Relaxed surfaces of Ca5Fe6O14 (R-3)

Miller indices refer to the conventional cell with roughly a = 6.2 Å, c = 31.5 Å. A slab's termination, or an adsorbate's site, needn't be the most stable one. Unless it was free, the lattice is the bulk crystal's, which may come from another functional.

A (0001) slab (10 Ca, 12 Fe and 28 O atoms), relaxed in r2SCAN:
50
Lattice="6.1659 0 0 -0.0488 10.6432 0 0 0 24.8838" pbc="T T F"
Ca 2.866 5.203 7.878
Ca 5.924 10.524 7.877
O 2.849 1.666 8.834
O 6.125 1.78 8.808
O 4.421 4.101 8.814
O 1.131 4.425 8.778
O 5.908 6.987 8.834
O 3.018 7.103 8.808
O 1.313 9.423 8.814
O 4.19 9.747 8.778
Fe 4.507 2.368 9.55
Fe 1.426 2.702 9.54
Fe 1.399 7.69 9.55
Fe 4.485 8.024 9.54
Fe 5.737 5.205 9.571
Fe 2.63 10.527 9.571
O 4.694 1.8 11.263
O 1.753 3.159 11.267
O 5.132 5.27 11.278
O 1.586 7.122 11.262
O 4.812 8.481 11.267
O 2.025 10.592 11.278
Ca 2.827 5.178 12.162
Ca 5.885 10.5 12.162
Ca 5.917 3.408 12.442
Ca 2.81 8.73 12.442
Ca 2.842 1.638 12.722
Ca 5.9 6.96 12.721
O 0.536 1.546 13.606
O 3.915 3.657 13.616
O 0.974 5.016 13.621
O 3.595 6.868 13.606
O 0.808 8.979 13.617
O 4.033 10.338 13.621
Fe 6.097 1.611 15.312
Fe 4.242 4.115 15.344
Fe 1.161 4.449 15.334
Fe 2.99 6.933 15.313
Fe 1.135 9.436 15.344
Fe 4.22 9.77 15.334
O 2.819 5.15 16.05
O 5.878 10.472 16.05
O 4.537 2.391 16.106
O 1.248 2.716 16.069
O 5.709 5.036 16.076
O 1.43 7.712 16.106
O 4.307 8.037 16.07
O 2.602 10.357 16.076
Ca 2.803 1.614 17.006
Ca 5.861 6.936 17.007

A (10-11) slab (20 Ca, 24 Fe and 56 O atoms), relaxed in r2SCAN:
100
Lattice="11.0557 0 0 -3.4231 11.8399 0 0 0 24.9375" pbc="T T F"
O 7.785 2.245 7.731
O 6.073 8.164 7.731
O 6.996 5.358 7.777
O 5.286 11.278 7.776
O 5.257 3.229 8.184
O 2.18 4.841 8.218
O 3.546 9.149 8.184
O 0.468 10.761 8.218
Ca 4.26 1.126 8.35
Fe 6.92 3.64 8.286
Ca 2.549 7.047 8.35
Fe 5.209 9.56 8.286
Fe 7.704 0.738 8.741
Fe 5.992 6.657 8.741
Fe 0.909 3.745 8.79
Fe -0.803 9.664 8.79
Ca 9.002 5.86 8.956
Ca 7.291 11.78 8.956
O 0.461 1.999 9.412
O -1.251 7.919 9.412
O 6.069 0.579 9.505
O 4.357 6.499 9.506
Ca 3.846 4.282 9.78
O -0.291 4.756 9.834
Ca 2.134 10.202 9.78
O -2.003 10.676 9.834
O 7.916 3.968 9.869
O 6.204 9.888 9.869
O 8.873 0.704 10.249
O 3.323 2.044 10.2
O 7.162 6.624 10.249
O 1.612 7.965 10.2
Ca 9.634 2.802 10.784
Ca 7.923 8.722 10.784
Fe 1.649 1.983 10.924
Fe -0.062 7.903 10.924
Fe 6.91 4.955 11.152
Fe 5.198 10.875 11.152
Fe 0.867 4.966 11.357
Fe -0.845 10.886 11.357
O 5.456 3.923 11.466
O 3.745 9.843 11.466
Ca 5.239 1.504 11.603
O 2.653 5.207 11.611
Ca 3.527 7.424 11.603
O 0.941 11.127 11.611
O 0.586 3.177 12.033
O -1.126 9.097 12.033
O 1.634 0.485 12.122
O -0.078 6.405 12.122
O 7.711 5.435 12.816
O 5.999 11.355 12.816
O 8.758 2.743 12.905
O 7.047 8.663 12.905
O 6.691 0.713 13.327
Ca 4.106 4.416 13.334
O 4.98 6.633 13.327
Ca 2.394 10.336 13.334
O 3.888 1.997 13.471
O 2.176 7.917 13.471
Fe 8.478 0.954 13.58
Fe 6.766 6.874 13.581
Fe 2.434 0.965 13.786
Fe 0.723 6.884 13.786
Fe 7.695 3.937 14.013
Fe 5.983 9.857 14.013
Ca -0.29 3.118 14.154
Ca -2.002 9.038 14.154
O 6.021 3.875 14.737
O 0.471 5.216 14.689
O 4.309 9.795 14.738
O -1.241 11.136 14.689
O 9.636 1.164 15.103
O 1.428 1.952 15.068
O 7.924 7.083 15.103
O -0.283 7.872 15.068
Ca 5.498 1.638 15.157
Ca 3.787 7.558 15.157
O 3.276 5.341 15.431
O 1.564 11.261 15.432
O 8.883 3.921 15.525
O 7.172 9.841 15.525
Ca 0.342 0.059 15.981
Ca -1.37 5.98 15.981
Fe 8.435 2.176 16.147
Fe 6.724 8.095 16.148
Fe 1.641 5.183 16.196
Fe -0.071 11.102 16.196
Ca 5.084 4.793 16.587
Ca 3.373 10.713 16.588
O 7.165 1.079 16.72
Fe 2.424 2.28 16.651
O 5.453 6.999 16.72
Fe 0.712 8.2 16.651
O 4.087 2.691 16.754
O 2.376 8.611 16.754
O 2.347 0.561 17.161
O 1.56 3.676 17.207
O 0.636 6.482 17.161
O -0.152 9.595 17.206

A (01-12) slab (20 Ca, 24 Fe and 56 O atoms), relaxed in r2SCAN:
100
Lattice="6.1659 0 0 0.1093 11.0552 0 0 0 35.3817" pbc="T T F"
Fe 0.604 4.942 7.622
O 5.23 3.995 7.849
O 1.042 6.608 7.997
O 1.937 3.953 8.413
Ca 3.151 7.297 8.66
Ca 1.544 1.753 8.885
O 4.776 8.752 9.194
O 2.973 0.143 9.575
O 0.178 0.148 9.704
Fe 4.713 4.051 9.667
Fe 4.735 10.383 9.949
O 4.289 5.826 9.982
Ca 6.193 7.209 10.084
Fe 1.674 4.249 10.273
O 2.019 8.335 10.289
O 0.13 3.141 10.366
Fe 1.753 10.133 10.353
O 3.275 3.185 10.63
O 1.328 5.639 11.341
Ca 6.162 1.407 11.897
O 4.778 10.558 11.891
Ca 3.188 6.914 11.977
O 5.428 7.718 12.245
O 1.398 10.448 12.22
Fe 3.377 3.353 12.553
Fe 6.012 9.373 12.694
O 1.807 2.285 13.013
O 3.96 4.982 13.072
Ca 3.072 0.259 13.346
O 4.615 2.192 13.37
Ca 0.074 5.833 13.412
O 1.964 7.151 14.025
O 6.227 9.424 14.608
O 3.347 9.564 14.825
Fe 1.454 2.553 14.886
O 1.137 4.335 15.001
Fe 1.734 8.615 15.071
Ca 3.14 5.509 15.185
Fe 4.537 2.436 15.268
O 5.135 6.705 15.332
Fe 4.818 8.491 15.417
O 2.923 1.484 15.482
O 0.049 1.617 15.704
O 4.332 3.878 16.348
Ca 6.214 5.223 16.929
O 1.678 8.856 16.97
Ca 3.194 10.788 16.956
O 2.317 6.052 17.288
O 4.476 8.768 17.288
Fe 0.237 1.689 17.61
Fe 2.931 7.684 17.771
O 4.857 0.605 18.093
O 0.85 3.321 18.093
O 1.489 0.517 18.411
Ca 6.249 9.64 18.425
Ca 3.12 4.15 18.452
O 5.002 5.495 19.033
O 3.119 7.756 19.677
O 0.245 7.889 19.899
Fe 4.516 0.882 19.964
O 4.198 2.668 20.049
Fe 4.797 6.938 20.113
Ca 6.193 3.864 20.196
Fe 1.434 0.758 20.31
O 2.03 5.038 20.38
Fe 1.714 6.82 20.495
O 6.096 10.864 20.556
O 3.216 11.004 20.774
O 1.204 2.222 21.356
Ca 3.093 3.54 21.969
O 4.718 7.181 22.011
Ca 0.096 9.114 22.035
O 5.373 4.39 22.308
O 1.361 7.088 22.368
Fe 3.321 0 22.688
Fe 5.956 6.02 22.828
O 3.906 1.655 23.137
O 1.879 9.98 23.161
Ca 6.145 2.459 23.404
Ca 3.171 7.966 23.484
O 4.665 9.87 23.49
O 1.839 3.734 24.041
O 6.057 6.188 24.75
O 3.036 6.233 25.015
Fe 1.525 10.295 25.028
O 1.148 1.038 25.093
Fe 1.492 5.125 25.108
Ca 3.14 2.164 25.297
O 5.043 3.548 25.4
Fe 4.709 10.045 25.432
Fe 4.619 5.323 25.714
O 2.99 9.226 25.677
O 0.195 9.229 25.806
O 4.557 0.621 26.187
Ca 1.627 7.621 26.498
Ca 6.183 2.076 26.721
O 1.229 5.42 26.967
O 2.126 2.765 27.384
O 4.101 5.381 27.531
Fe 2.563 4.432 27.759

A (01-15) slab (30 Ca, 36 Fe and 84 O atoms), relaxed in r2SCAN:
150
Lattice="12.3248 0 0 -3.0359 13.81 0 0 0 26.8539" pbc="T T F"
O 0.431 4.747 7.597
O 6.593 4.748 7.597
O 0.138 11.442 8.041
O 6.3 11.442 8.041
Ca -0.354 2.738 8.146
Ca 5.809 2.739 8.146
O 1.32 7.365 8.234
O 7.482 7.365 8.234
O 3.146 11.623 8.29
O 9.308 11.623 8.29
Fe 1.578 12.626 8.251
Fe 7.74 12.626 8.251
Fe 0.061 6.176 8.455
Fe 6.223 6.176 8.455
O 4.913 0.568 8.635
O 11.076 0.568 8.635
O -1.25 7.334 8.642
O 4.912 7.334 8.642
Ca 0.027 9.178 8.619
Ca 6.189 9.178 8.619
Fe -1.356 11.823 9.09
Fe 4.806 11.823 9.09
O 4.064 3.347 9.264
O 10.226 3.347 9.264
Ca 2.975 1.443 9.533
Ca 9.137 1.443 9.533
Ca 2.992 7.639 9.679
Ca 9.154 7.639 9.679
O 1.009 2.549 9.905
O 7.171 2.549 9.905
O -1.745 10.081 10.057
O 4.417 10.081 10.057
Fe 2.505 11.073 10.098
Fe 8.667 11.073 10.098
O -1.213 13.338 10.066
O 4.949 13.338 10.067
O -0.104 5.339 10.259
O 6.059 5.339 10.259
O 1.478 9.561 10.386
O 7.641 9.561 10.386
Fe 1.386 4.23 10.613
Fe 7.548 4.23 10.613
Fe 4.41 4.549 10.552
Fe 10.572 4.549 10.552
O 2.793 5.567 10.607
O 8.955 5.568 10.607
Ca -0.115 0.668 10.96
Ca 6.048 0.668 10.96
O 2.116 12.346 11.321
O 8.279 12.346 11.321
O 3.801 1.329 11.628
O 9.963 1.329 11.628
Fe -1.426 9.426 11.863
Fe 4.736 9.426 11.863
O 3.277 8.155 12.037
O 9.439 8.155 12.037
Ca -0.065 13.012 12.074
Ca 6.097 13.012 12.074
Fe 1.626 9.118 12.249
Fe 7.788 9.118 12.249
O 4.431 4.072 12.398
O 10.594 4.072 12.398
O -0.014 8.221 12.403
O 6.149 8.221 12.403
O 1.651 3.814 12.461
O 7.814 3.814 12.461
Fe 3.19 2.692 12.683
Fe 9.352 2.692 12.682
O -1.162 10.988 12.731
O 5 10.988 12.731
Ca 2.961 5.986 12.912
Ca 9.124 5.986 12.912
O 1.036 0.178 13.049
O 7.199 0.178 13.049
Ca 3.013 12.012 13.427
Ca 9.175 12.012 13.427
O 1.863 10.036 13.805
O 8.025 10.036 13.805
Ca -0.062 4.228 13.941
Ca 6.1 4.228 13.942
O 1.025 13.036 14.123
O 7.188 13.037 14.123
Fe -0.291 7.522 14.171
Fe 5.871 7.522 14.171
O 1.248 6.4 14.393
O 7.41 6.4 14.393
O 2.913 1.994 14.451
O 9.075 1.994 14.451
O 4.63 6.142 14.456
O 10.793 6.142 14.456
Fe 1.273 1.096 14.605
Fe 7.435 1.096 14.605
O -0.378 2.059 14.817
O 5.785 2.059 14.817
Ca -0.072 11.013 14.78
Ca 6.091 11.013 14.78
Fe 4.325 0.789 14.991
Fe 10.487 0.789 14.991
O -0.902 8.886 15.226
O 5.26 8.886 15.226
O -2.253 11.678 15.533
O 3.909 11.678 15.533
Ca 3.014 9.547 15.894
Ca 9.176 9.547 15.894
O 0.106 4.647 16.247
O 6.269 4.647 16.247
Fe 1.513 5.985 16.241
Fe 7.676 5.984 16.241
Fe 4.652 5.665 16.302
Fe 10.814 5.665 16.302
O 1.421 0.653 16.467
O 7.583 0.653 16.467
O 3.002 4.875 16.595
O 9.165 4.875 16.595
O 4.644 0.133 16.797
O 10.807 0.133 16.797
O 1.076 10.686 16.787
O 7.239 10.686 16.788
Fe -2.642 12.952 16.756
Fe 3.521 12.951 16.756
O 1.891 7.665 16.949
O 8.053 7.665 16.949
Ca -0.093 2.576 17.174
Ca 6.07 2.576 17.174
Ca -0.076 8.771 17.32
Ca 6.086 8.771 17.32
O -1.165 6.867 17.59
O 4.998 6.867 17.59
Fe 1.22 12.201 17.764
Fe 7.382 12.201 17.764
Ca 2.872 1.036 18.235
Ca 9.035 1.036 18.235
O 4.149 2.881 18.212
O 10.312 2.881 18.211
O -2.014 9.647 18.219
O 4.148 9.646 18.219
Fe 2.838 4.038 18.399
Fe 9.001 4.038 18.399
O 1.579 2.849 18.619
O 7.742 2.849 18.62
Fe -1.715 11.398 18.603
Fe 4.447 11.398 18.603
O 2.88 12.401 18.564
O 9.042 12.401 18.564
Ca 3.253 7.476 18.708
Ca 9.415 7.476 18.708
O -0.275 12.582 18.813
O 5.887 12.582 18.813
O 2.468 5.467 19.257
O 8.63 5.467 19.257
